Relaxed structures from a DFT study of an O vacancy near the interface of SiO2 on Si3N4

They can include metastable forms and reference structures, such as a clean host or a free molecule. Learned potentials proposed many of the starting structures, and made any amorphous part.

A periodic cell (H11N81O74Si97, charge +2), relaxed in HSE06:
263
Lattice="11.3 0 0 0 11.3 0 0.0291 0.0511 25.4063" pbc="T T T"
O 6.28 10.153 0.128
Si 6.847 8.636 0.25
N 1.765 6.477 0.331
Si 3.202 9.745 0.307
O 8.945 5.959 0.402
N 10.703 7.884 0.436
O 10.479 10.608 0.353
Si 9.626 2.258 0.712
O 4.949 5.932 0.809
N 4.175 8.381 0.805
O 11.089 2.942 0.928
N 1.662 9.28 0.869
Si 1.155 2.02 1.097
Si 6.088 4.819 1.114
N 3.765 11.16 1.084
N 8.295 3.113 1.294
Si 3.46 3.842 1.342
Si 5.498 10.926 1.277
Si 9.992 6.643 1.424
N 6.257 1.053 1.615
O 2.547 2.555 1.724
N 5.066 3.528 1.741
N 6.608 7.971 1.827
N 9.255 0.892 1.857
Si 10.604 11.144 1.913
N 11.183 5.522 1.995
Si 1.503 6.148 1.96
Si 7.761 1.614 2.08
N 0.668 0.887 2.241
N 2.692 4.982 2.334
N 7.089 5.298 2.443
Si 5.016 8.43 2.37
Si 1.292 9.206 2.569
Si 5.506 2.166 2.723
Si 8.021 3.909 2.801
N 5.194 10.068 2.792
N 9.139 7.134 2.903
N 10.973 9.779 2.866
Si 3.747 11.03 2.876
Si 7.385 6.939 2.953
H 10.262 9.062 2.957
N 1.462 7.556 3.067
N 7.061 2.562 3.411
Si 10.969 4.627 3.448
H 3.619 6.888 3.461
N 2.376 10.192 3.503
N 4.297 1.271 3.626
N 0.862 3.436 3.744
N 9.482 3.855 3.727
N 4.39 7.498 3.683
Si 0.7 1.708 3.839
Si 2.364 4.249 3.844
H 9.717 1.879 4.089
N 10.455 1.295 4.447
Si 9.649 6.722 4.526
N 11.155 6.005 4.634
N 6.819 7.394 4.577
N 2.408 5.678 4.725
Si 1.336 6.928 4.71
N 1.951 1.149 4.908
N 3.417 3.53 4.989
Si 3.517 1.866 5.086
N 8.427 5.557 5.095
Si 5.237 7.211 5.142
Si 1.89 10.723 5.085
H 7.425 2.459 5.173
Si 9.025 4.026 5.439
N 0.324 10.411 5.662
Si 10.278 0.303 5.757
N 9.262 7.77 5.846
N 8.069 2.706 5.936
Si 3.307 4.997 5.943
Si 7.779 6.846 5.907
N 4.864 5.671 6.007
N 1.855 7.708 6.203
N 3.075 10.146 6.223
N 8.922 10.672 6.25
H 10.836 5.022 6.342
H 5.576 10.653 6.397
N 5.061 8.275 6.542
N 4.198 1.521 6.649
N 10.164 4.323 6.639
Si 3.354 8.529 6.776
Si 9.291 9.079 6.876
Si 4.302 11.121 6.932
N 10.723 0.85 7.299
N 2.285 5.189 7.361
Si 5.79 5.275 7.412
N 7.002 6.551 7.384
Si 0.349 10.639 7.361
Si 7.473 2.495 7.518
N 6.07 3.549 7.622
Si 1.835 6.807 7.724
N 7.695 9.164 7.726
Si 7.982 10.895 7.71
Si 6.332 8.132 7.814
N 6.806 0.871 7.892
N 10.758 9.286 7.943
Si 4.694 2.54 8.024
N 1.632 0.212 8.117
N 0.59 3.171 8.243
Si 10.255 3.808 8.22
N 3.166 7.709 8.318
Si 0.54 1.508 8.356
N 8.926 2.732 8.481
Si 1.965 4.071 8.593
N 4.23 10.838 8.672
N 3.269 3.078 8.804
N 4.897 5.538 8.836
N 0.6 6.96 8.944
N 8.896 11.17 9.145
Si 5.682 0.366 9.202
Si 0.239 8.608 9.282
Si 4.306 7.022 9.409
N 5.643 8.131 9.432
Si 2.612 10.966 9.381
Si 9.418 1.468 9.525
N 10.241 4.845 9.587
H 5.282 4.983 9.59
N 5.106 1.857 9.659
N 11.099 1.292 9.928
N 1.692 9.566 9.856
H 9.347 4.944 10.044
N 1.718 4.816 10.152
Si 0.264 5.737 10.178
Si 3.578 2.304 10.317
N 6.5 10.649 10.271
N 2.432 1.009 10.631
Si 8.091 11.175 10.633
Si 5.957 9.111 10.786
N 8.468 1.575 10.947
N 10.904 8.693 10.89
N 3.854 6.512 11.019
H 8.828 7.001 11.011
Si 0.713 0.913 11.278
Si 2.933 5.043 11.326
Si 1.158 9.243 11.436
N 3.711 3.492 11.607
Si 9.984 7.524 11.745
N 11.207 6.271 11.822
O 7.164 8.723 11.852
N 4.582 9.127 11.875
N 0.933 10.737 12.232
N 8.826 10.75 12.176
Si 3.781 7.657 12.289
Si 9.158 1.165 12.42
N 2.066 8.105 12.436
N 10.852 1.695 12.542
O 2.246 5.443 12.781
Si 1.175 6.667 12.908
Si 4.649 3.398 13.05
O 5.557 4.741 13.031
Si 7.599 9.877 12.952
N 6.251 11 12.984
O 5.676 2.202 13.248
Si 4.778 10.192 13.228
N 9.571 8.127 13.311
O 3.41 11.053 13.377
H 10.157 8.921 13.543
Si 1.847 10.807 13.624
O 8.201 1.61 13.668
N 4.592 7.08 13.778
Si 6.663 1.106 13.852
O 7.391 6.733 13.89
Si 0.12 2.057 14.05
Si 5.928 5.994 13.975
O 1.552 1.088 14.153
O 3.657 3.1 14.365
O 0.742 7.048 14.448
Si 8.384 7.877 14.517
O 1.058 3.27 14.648
N 7.649 9.425 14.64
O 1.32 9.758 14.729
N 4.926 9.589 14.845
Si 2.399 2.371 14.978
O 10.381 1.691 15.197
Si 4.409 8.026 15.21
O 6.465 0.566 15.388
O 6.088 5.308 15.444
Si 1.375 8.24 15.37
Si 6.358 10.221 15.574
O 2.895 7.905 15.689
O 9.027 7.578 15.982
O 2.528 1.579 16.365
O 5.276 7.48 16.464
Si 10.406 1.827 16.795
Si 5.996 6.097 16.846
O 0.683 8.265 16.826
O 11.086 3.264 17.239
O 9.707 5.475 17.225
O 6.228 9.99 17.184
O 8.902 1.791 17.266
O 0.158 0.782 17.373
Si 8.887 6.897 17.423
Si 1.762 0.692 17.552
O 7.362 6.475 17.635
O 2.039 10.398 17.625
O 5.211 5.094 17.787
Si 10.784 4.619 17.92
Si 1.167 9.113 18.141
O 4.659 2.747 18.416
O 7.223 3.317 18.545
O 6.908 0.713 18.599
Si 7.968 1.876 18.586
Si 5.9 10.774 18.573
O 4.439 0.152 18.743
O 9.553 7.571 18.723
Si 5.717 3.916 18.759
O 11.087 9.657 18.781
O 2.277 1.468 18.855
Si 3.86 1.591 19.206
O 0.241 5.071 19.171
O 1.989 8.175 19.179
Si 9.943 8.891 19.627
O 8.98 1.629 19.806
O 8.56 9.669 19.815
O 6.062 9.852 19.893
O 5.725 4.614 20.2
O 3.795 6.512 20.275
Si 2.474 7.415 20.549
O 3.947 2.085 20.729
O 1.825 3.793 20.744
Si 0.691 4.934 20.779
Si 7.343 9.858 20.892
Si 4.827 5.584 21.138
O 1.292 6.399 21.062
O 10.575 8.751 21.11
Si 8.909 1.008 21.318
O 7.599 0.05 21.522
O 10.608 4.507 21.5
O 10.188 0.067 21.598
Si 3.125 3.206 21.557
O 2.826 8.492 21.699
O 3.987 4.498 22.002
O 5.787 6.522 21.993
O 7.25 8.694 22.004
O 8.909 2.378 22.172
Si 10.812 9.988 22.182
O 1.089 10.298 22.372
Si 9.993 3.486 22.654
O 2.612 2.402 22.821
Si 6.804 7.388 22.899
Si 2.157 9.237 22.973
O 11.258 2.622 23.116
O 8.074 6.451 23.286
O 10.099 9.507 23.529
Si 1.406 2.905 23.743
O 1.454 4.594 23.72
O 9.295 4.295 23.846
O 1.246 8.169 23.784
O 3.658 6.535 24.006
O 3.201 9.844 24.055
N 6.096 7.781 24.4
Si 8.283 5.375 24.502
Si 2.519 5.499 24.587
H 9.517 1.792 24.761
O 1.55 1.858 24.957
O 6.868 4.782 25.048
Si 4.68 7.169 25.142
Si 9.935 9.292 25.123
O 3.31 4.222 25.194
Si 1.055 8.005 25.381
O 8.418 8.897 25.359

A periodic cell (H11N81O74Si97, charge +1, net moment 1 μB), relaxed in HSE06:
263
Lattice="11.3 0 0 0 11.3 0 0.0291 0.0511 25.4063" pbc="T T T"
O 6.28 10.152 0.135
N 1.768 6.476 0.342
Si 6.846 8.633 0.251
Si 3.196 9.742 0.304
O 8.935 5.957 0.404
N 10.7 7.88 0.443
O 10.478 10.601 0.353
Si 9.62 2.254 0.708
O 4.949 5.942 0.828
N 4.172 8.383 0.812
O 11.083 2.935 0.935
N 1.658 9.276 0.875
Si 1.151 2.015 1.091
Si 6.082 4.822 1.122
N 3.761 11.157 1.085
N 8.292 3.107 1.301
Si 3.457 3.839 1.347
Si 5.493 10.924 1.279
Si 9.986 6.638 1.422
N 6.253 1.051 1.62
O 2.54 2.553 1.726
N 5.063 3.53 1.755
N 6.607 7.973 1.834
N 9.251 0.885 1.861
Si 10.601 11.138 1.91
N 11.178 5.519 1.999
Si 1.499 6.145 1.965
Si 7.759 1.609 2.084
N 0.666 0.883 2.241
N 2.687 4.978 2.342
Si 5.014 8.43 2.372
N 7.087 5.295 2.453
Si 1.288 9.202 2.571
Si 5.504 2.164 2.728
Si 8.018 3.905 2.806
N 5.19 10.068 2.796
N 9.136 7.129 2.907
N 10.969 9.776 2.87
Si 3.742 11.028 2.876
Si 7.383 6.938 2.955
H 10.26 9.057 2.952
N 1.458 7.553 3.075
N 7.059 2.557 3.418
Si 10.966 4.623 3.45
H 3.618 6.887 3.464
N 2.373 10.189 3.506
N 4.293 1.269 3.629
N 9.48 3.852 3.733
N 4.389 7.497 3.687
Si 0.698 1.703 3.838
N 0.858 3.432 3.75
Si 2.36 4.246 3.85
H 9.713 1.867 4.088
N 10.455 1.292 4.451
Si 9.648 6.718 4.528
N 11.154 6 4.639
N 6.818 7.39 4.581
N 2.405 5.675 4.732
Si 1.334 6.925 4.716
N 1.948 1.145 4.91
N 3.413 3.527 4.996
Si 3.514 1.862 5.089
N 8.428 5.554 5.102
Si 5.236 7.207 5.146
Si 1.889 10.719 5.088
H 7.428 2.456 5.179
Si 9.027 4.023 5.445
N 0.323 10.405 5.666
Si 10.279 0.299 5.761
N 9.263 7.768 5.848
N 8.072 2.703 5.942
Si 3.304 4.994 5.95
Si 7.78 6.844 5.911
N 4.864 5.666 6.009
N 1.853 7.705 6.209
N 3.075 10.141 6.224
N 8.923 10.669 6.253
H 10.836 5.019 6.351
H 5.574 10.65 6.399
N 5.06 8.271 6.544
N 10.165 4.32 6.647
N 4.197 1.517 6.65
Si 3.354 8.525 6.781
Si 9.293 9.076 6.88
Si 4.3 11.117 6.935
N 10.725 0.846 7.302
N 2.282 5.186 7.366
Si 5.791 5.27 7.413
N 7.002 6.547 7.386
Si 0.35 10.634 7.365
Si 7.475 2.49 7.524
N 6.071 3.544 7.623
Si 1.834 6.804 7.732
N 7.696 9.159 7.725
Si 7.983 10.891 7.716
Si 6.332 8.128 7.818
N 6.805 0.867 7.891
N 10.758 9.281 7.947
Si 4.693 2.535 8.027
N 1.634 0.208 8.115
N 0.59 3.166 8.249
Si 10.257 3.803 8.229
N 3.168 7.704 8.321
Si 0.541 1.502 8.364
N 8.928 2.726 8.488
Si 1.965 4.068 8.601
N 4.229 10.834 8.672
N 3.27 3.076 8.805
N 4.898 5.534 8.835
N 0.598 6.958 8.949
N 8.896 11.166 9.147
Si 5.682 0.36 9.203
Si 0.239 8.607 9.292
Si 4.308 7.017 9.414
N 5.644 8.126 9.432
Si 2.61 10.965 9.386
Si 9.42 1.461 9.535
N 10.243 4.845 9.593
H 5.275 4.976 9.59
N 5.105 1.852 9.657
N 11.101 1.28 9.932
N 1.691 9.565 9.857
H 9.353 4.935 10.059
N 1.72 4.815 10.156
Si 0.266 5.737 10.19
Si 3.579 2.301 10.322
N 6.503 10.64 10.263
N 2.43 1.008 10.627
Si 8.091 11.168 10.64
Si 5.96 9.105 10.791
N 10.909 8.69 10.898
N 8.472 1.567 10.953
N 3.862 6.504 11.018
H 8.837 6.999 11.013
Si 0.709 0.906 11.292
Si 2.938 5.039 11.332
Si 1.167 9.239 11.445
N 3.714 3.488 11.605
N 11.21 6.27 11.83
Si 9.985 7.524 11.759
O 7.172 8.715 11.843
N 4.586 9.12 11.871
N 0.949 10.731 12.239
N 8.831 10.739 12.173
Si 3.79 7.649 12.293
Si 9.166 1.153 12.428
N 2.076 8.093 12.42
N 10.857 1.682 12.541
O 2.252 5.441 12.781
Si 1.184 6.666 12.917
O 5.563 4.739 13.012
Si 7.607 9.862 12.957
N 6.259 10.99 12.968
Si 4.66 3.393 13.05
O 5.689 2.195 13.216
Si 4.784 10.19 13.225
N 9.559 8.128 13.316
O 3.427 11.07 13.352
H 10.171 8.896 13.572
Si 1.867 10.817 13.633
O 8.203 1.597 13.666
Si 6.663 1.097 13.842
N 4.598 7.071 13.773
O 7.389 6.731 13.907
Si 5.933 5.979 13.981
Si 0.12 2.066 14.054
O 1.554 1.083 14.165
O 3.679 3.091 14.363
O 0.761 7.063 14.448
Si 8.385 7.874 14.546
O 1.087 3.289 14.564
N 7.639 9.423 14.64
O 1.382 9.742 14.722
N 4.92 9.584 14.837
Si 2.4 2.391 14.977
O 10.384 1.741 15.201
Si 4.432 8.012 15.215
O 6.448 0.563 15.372
O 6.072 5.264 15.432
Si 1.408 8.233 15.39
Si 6.35 10.219 15.577
O 2.925 7.875 15.717
O 9.035 7.612 15.993
O 2.521 1.611 16.367
O 5.361 7.474 16.424
Si 10.455 1.971 16.812
Si 6.056 6.075 16.833
O 0.692 8.304 16.824
O 9.852 5.474 17.141
O 11.23 3.322 17.165
O 6.203 10.001 17.182
O 8.941 1.908 17.273
O 0.133 0.817 17.363
Si 8.99 6.802 17.395
Si 1.727 0.734 17.555
Si 11.296 4.885 17.565
O 7.443 6.39 17.584
O 2.024 10.438 17.632
O 5.228 5.135 17.801
Si 1.159 9.149 18.147
O 4.628 2.793 18.407
O 6.955 0.729 18.539
Si 7.999 1.923 18.577
O 7.196 3.329 18.583
Si 5.918 10.819 18.563
O 4.461 0.202 18.743
O 9.563 7.558 18.71
Si 5.706 3.941 18.77
O 11.074 9.67 18.789
O 2.27 1.486 18.86
O 0.143 5.028 19.148
Si 3.849 1.628 19.199
O 1.986 8.21 19.18
Si 9.936 8.865 19.611
O 8.973 1.62 19.816
O 8.556 9.65 19.824
O 6.064 9.891 19.885
O 5.691 4.621 20.22
O 3.779 6.529 20.267
Si 2.437 7.406 20.534
O 3.933 2.119 20.726
O 1.783 3.796 20.739
Si 0.625 4.93 20.676
Si 7.34 9.861 20.885
O 1.265 6.387 21.029
Si 4.79 5.595 21.141
O 10.569 8.747 21.105
Si 8.902 1.01 21.318
O 7.598 0.043 21.536
Si 3.08 3.229 21.539
O 10.6 4.524 21.533
O 10.18 0.068 21.615
O 2.802 8.473 21.702
O 3.937 4.522 22.01
O 5.753 6.523 22.012
O 7.222 8.696 22.002
O 8.896 2.374 22.185
Si 10.798 9.981 22.17
O 1.076 10.292 22.384
Si 9.981 3.494 22.642
O 2.591 2.413 22.812
Si 6.785 7.388 22.893
Si 2.143 9.225 22.968
O 11.229 2.615 23.141
O 8.055 6.452 23.291
O 10.092 9.493 23.527
Si 1.385 2.9 23.736
O 1.436 4.582 23.77
O 1.236 8.161 23.793
O 9.274 4.282 23.858
O 3.652 6.536 24.02
O 3.19 9.833 24.056
N 6.091 7.781 24.407
Si 8.272 5.371 24.498
Si 2.517 5.491 24.594
H 9.506 1.781 24.763
O 1.548 1.852 24.957
O 6.859 4.782 25.06
Si 4.677 7.169 25.148
Si 9.934 9.286 25.116
O 3.334 4.23 25.203
Si 1.052 7.999 25.385
O 8.418 8.897 25.374

A periodic cell (H11N81O74Si97), relaxed in HSE06:
263
Lattice="11.3 0 0 0 11.3 0 0.0291 0.0511 25.4063" pbc="T T T"
O 6.298 10.145 0.141
Si 6.861 8.626 0.25
O 9.021 5.886 0.347
Si 3.21 9.718 0.303
O 10.492 10.587 0.331
N 1.788 6.473 0.36
N 10.71 7.87 0.447
Si 9.631 2.257 0.703
O 5.004 5.913 0.784
N 4.188 8.363 0.819
N 1.671 9.264 0.879
O 11.075 2.958 0.966
Si 1.147 2.034 1.07
Si 6.137 4.791 1.072
N 3.771 11.138 1.081
N 8.293 3.097 1.296
Si 3.48 3.838 1.332
Si 5.502 10.911 1.283
Si 10.005 6.609 1.409
N 6.264 1.036 1.623
O 2.554 2.549 1.681
N 5.091 3.513 1.721
N 9.261 0.875 1.831
N 6.62 7.965 1.833
Si 10.619 11.132 1.888
N 11.203 5.511 2.013
Si 1.523 6.136 1.98
Si 7.771 1.597 2.079
N 0.677 0.886 2.219
N 2.717 4.968 2.346
N 7.113 5.282 2.423
Si 5.027 8.419 2.38
Si 1.3 9.195 2.577
Si 5.515 2.157 2.723
Si 8.032 3.894 2.807
N 5.197 10.06 2.8
N 9.144 7.106 2.893
H 10.269 9.056 2.938
N 10.98 9.775 2.857
Si 3.749 11.023 2.88
Si 7.39 6.921 2.952
N 1.473 7.547 3.086
N 7.071 2.547 3.415
Si 10.978 4.617 3.463
H 3.612 6.898 3.475
N 2.379 10.186 3.512
N 4.301 1.268 3.631
N 0.874 3.423 3.745
N 9.488 3.846 3.742
N 4.398 7.489 3.692
Si 0.706 1.692 3.832
Si 2.377 4.238 3.853
H 9.73 1.882 4.104
N 10.461 1.279 4.445
Si 9.65 6.718 4.528
N 11.156 5.998 4.646
N 6.818 7.376 4.576
N 2.407 5.663 4.738
Si 1.34 6.918 4.731
N 1.958 1.139 4.904
N 3.428 3.522 4.997
Si 3.521 1.859 5.108
N 8.431 5.555 5.104
Si 1.891 10.714 5.1
H 7.412 2.462 5.199
Si 5.237 7.202 5.159
Si 9.024 4.023 5.458
N 0.322 10.409 5.67
Si 10.277 0.305 5.776
N 9.257 7.779 5.838
Si 7.78 6.847 5.915
N 8.056 2.713 5.958
Si 3.306 4.985 5.963
N 4.866 5.661 6.019
N 1.86 7.693 6.219
N 3.069 10.138 6.241
N 8.914 10.681 6.272
H 10.832 5.017 6.366
H 5.548 10.667 6.428
N 5.063 8.27 6.554
N 4.171 1.531 6.688
N 10.164 4.315 6.656
Si 3.356 8.52 6.801
Si 9.288 9.083 6.887
Si 4.276 11.129 6.974
N 10.726 0.85 7.311
N 2.287 5.167 7.378
Si 5.791 5.267 7.43
N 7.001 6.548 7.39
Si 0.348 10.638 7.376
Si 7.464 2.487 7.549
N 6.058 3.539 7.653
Si 1.837 6.789 7.748
N 7.691 9.157 7.734
Si 7.975 10.893 7.749
Si 6.329 8.127 7.845
N 6.791 0.869 7.92
N 10.753 9.281 7.943
N 1.627 0.209 8.133
Si 4.673 2.543 8.095
Si 10.253 3.799 8.243
N 0.586 3.16 8.264
N 3.173 7.688 8.332
Si 0.53 1.496 8.401
N 8.927 2.718 8.495
Si 1.957 4.064 8.634
N 4.21 10.842 8.701
N 4.908 5.538 8.85
N 3.266 3.09 8.892
N 0.586 6.951 8.939
Si 5.659 0.368 9.24
N 8.878 11.161 9.184
Si 0.235 8.604 9.292
Si 4.307 7.01 9.445
Si 2.585 10.971 9.426
N 5.636 8.132 9.46
Si 9.407 1.46 9.566
N 10.222 4.86 9.591
H 5.277 4.973 9.604
N 5.086 1.854 9.717
N 1.684 9.549 9.854
N 11.084 1.27 9.956
H 9.375 4.83 10.136
N 1.706 4.835 10.164
Si 0.247 5.745 10.202
N 6.477 10.647 10.291
Si 3.552 2.291 10.425
N 2.395 0.992 10.658
Si 8.059 11.193 10.677
Si 5.913 9.123 10.833
N 10.898 8.684 10.883
N 8.438 1.592 10.958
N 3.869 6.478 11.037
H 8.805 7.024 11.022
Si 0.64 0.872 11.36
Si 2.918 5.016 11.356
Si 1.164 9.221 11.452
N 3.611 3.452 11.739
N 11.176 6.266 11.838
Si 9.969 7.537 11.757
O 7.111 8.765 11.907
N 4.533 9.129 11.905
N 8.734 10.798 12.238
Si 3.777 7.628 12.315
N 0.933 10.685 12.259
N 2.053 8.04 12.39
Si 9.073 1.218 12.481
N 10.791 1.626 12.576
O 2.226 5.436 12.781
Si 1.16 6.647 12.928
O 5.49 4.704 13.012
Si 7.485 9.955 13
N 6.128 11.072 13.018
Si 4.397 3.507 13.331
N 9.589 8.151 13.307
Si 4.682 10.211 13.283
O 3.341 11.084 13.398
H 10.172 8.949 13.534
O 7.986 1.729 13.61
O 5.302 2.222 13.68
Si 1.787 10.792 13.721
N 4.638 7.053 13.774
Si 6.485 1.173 13.944
Si 5.967 5.938 13.945
O 7.418 6.734 13.899
Si 0.102 1.872 14.131
O 0.826 3.284 14.437
O 1.249 0.79 14.456
O 0.86 6.954 14.506
Si 8.393 7.922 14.511
O 3.381 3.705 14.638
N 7.588 9.442 14.645
O 1.521 9.532 14.675
N 4.885 9.556 14.886
O 10.205 1.599 15.163
Si 4.534 7.939 15.252
O 6.178 5.149 15.354
Si 1.542 8.114 15.438
O 6.431 0.541 15.454
Si 2.013 3.459 15.567
Si 6.314 10.208 15.623
O 3.052 7.706 15.836
O 9.113 7.743 15.943
O 5.646 7.401 16.336
O 2.2 2.056 16.428
Si 10.188 1.881 16.743
Si 6.355 5.973 16.729
O 10.611 5.866 16.834
O 0.816 8.33 16.853
O 10.54 3.405 17.039
O 8.691 1.574 17.184
Si 0.294 4.616 17.192
Si 9.341 6.783 17.221
O 6.168 9.993 17.237
O 7.866 6.073 17.313
Si 1.612 0.973 17.529
O 11.303 1.004 17.503
O 1.927 10.654 17.53
O 5.495 5.156 17.785
Si 1.208 9.299 18.102
O 4.669 2.817 18.417
Si 7.957 1.802 18.585
O 7.268 3.264 18.642
Si 5.837 10.776 18.624
O 9.664 7.506 18.651
O 4.386 0.175 18.773
O 6.828 0.71 18.757
Si 5.797 3.928 18.773
O 0.613 4.767 18.773
O 11.084 9.697 18.762
O 2.272 1.568 18.88
Si 3.854 1.648 19.196
O 2.111 8.423 19.156
Si 9.972 8.829 19.555
O 9.055 1.506 19.722
O 8.553 9.558 19.78
O 6.031 9.828 19.929
O 5.734 4.636 20.213
O 3.815 6.548 20.201
Si 0.74 4.863 20.381
Si 2.466 7.441 20.417
O 3.999 2.114 20.736
O 1.886 3.786 20.738
O 1.249 6.385 20.701
Si 7.364 9.836 20.857
Si 4.822 5.628 21.1
O 10.589 8.723 21.065
Si 8.968 0.977 21.249
O 10.661 4.475 21.203
Si 3.17 3.24 21.547
O 7.662 11.318 21.492
O 10.233 11.342 21.608
O 2.791 8.378 21.708
O 8.963 2.385 22.049
O 3.996 4.56 22
O 5.767 6.569 21.981
O 7.261 8.718 22.021
Si 10.825 9.939 22.143
Si 10.049 3.54 22.423
O 1.104 10.239 22.372
O 2.675 2.464 22.848
Si 6.799 7.411 22.881
O 11.294 2.688 22.98
Si 2.158 9.163 22.96
O 8.076 6.489 23.272
O 10.116 9.457 23.508
O 9.339 4.349 23.639
Si 1.403 2.948 23.685
O 1.444 4.625 23.756
O 1.24 8.122 23.801
O 3.663 6.551 24.02
O 3.202 9.781 24.052
Si 8.338 5.359 24.417
N 6.105 7.787 24.4
Si 2.53 5.507 24.592
H 9.549 1.839 24.731
O 1.477 1.897 24.915
O 6.933 4.757 25.01
Si 4.701 7.163 25.141
Si 9.95 9.267 25.098
O 3.343 4.241 25.192
Si 1.062 7.986 25.396
O 8.434 8.882 25.367
